Relaxed point defects in SiNaBa3S3 (I-43m)

Each is one defect in a periodic cell, named by the atoms that it adds and removes. Nearby atoms may have rearranged, and its site needn't be the most stable one. Unless it was free, the lattice is the bulk crystal's, which may come from another functional.

One S vacancy (Ba24Na8S23Si8, net moment 0.5 μB), relaxed in r2SCAN:
63
Lattice="0 0 -12.5961 0 12.5961 0 12.5961 12.5961 -12.5961" pbc="T T T"
Ba 11.13 11.13 -20.734
S 7.989 11.098 -20.538
S 11.098 20.585 -20.538
S 10.949 14.247 -20.383
Ba 10.953 17.403 -20.406
Si 7.159 18.035 -19.742
Si 5.436 5.436 -18.022
Si 7.157 7.157 -18.018
Ba 7.727 10.919 -17.405
Ba 4.819 14.264 -17.402
Ba 10.919 20.323 -17.405
Ba 11.118 14.132 -17.261
S 7.988 14.041 -17.244
S 11.107 17.225 -17.242
Na 8.214 16.95 -16.963
Na 10.612 10.612 -14.391
Ba 7.775 7.775 -14.26
S 7.766 10.923 -14.268
S 4.806 14.25 -14.263
S 10.923 20.362 -14.268
Ba 4.8 4.8 -14.244
S 4.621 7.957 -14.096
Ba 4.629 11.102 -14.085
Ba 7.95 14.073 -14.093
S 7.957 17.217 -14.096
Ba 11.102 17.225 -14.085
Si 11.712 13.431 -13.489
Si 0.85 0.85 -11.775
Si 11.727 11.727 -11.749
S 4.637 4.637 -11.105
Ba 1.498 4.654 -11.107
S 7.95 7.95 -11.108
Ba 7.921 11.088 -11.111
Ba 4.654 14.094 -11.107
Ba 11.088 20.517 -11.111
Ba 4.795 7.787 -10.957
Ba 7.787 17.391 -10.957
S 1.647 7.794 -10.937
S 4.793 10.936 -10.937
S 7.794 14.243 -10.937
S 10.936 17.39 -10.937
Na 1.93 10.666 -10.688
Na 10.666 14.526 -10.688
Na 4.375 4.375 -8.229
Na 8.224 8.224 -8.224
S 1.489 4.649 -7.956
S 4.649 14.086 -7.956
Ba 1.511 1.511 -7.945
Ba 1.644 7.8 -7.798
S 1.651 10.949 -7.787
Ba 4.807 10.953 -7.81
Ba 7.8 14.24 -7.798
Si 5.439 7.159 -7.146
S 1.663 1.663 -4.807
Ba 1.668 4.819 -4.806
Ba 1.536 11.118 -4.665
S 1.445 7.988 -4.647
S 4.629 11.107 -4.646
Na 4.354 8.214 -4.367
Na 1.93 1.93 -1.932
S 1.654 4.806 -1.667
Ba 1.477 7.95 -1.497
Si 0.835 11.712 -0.893
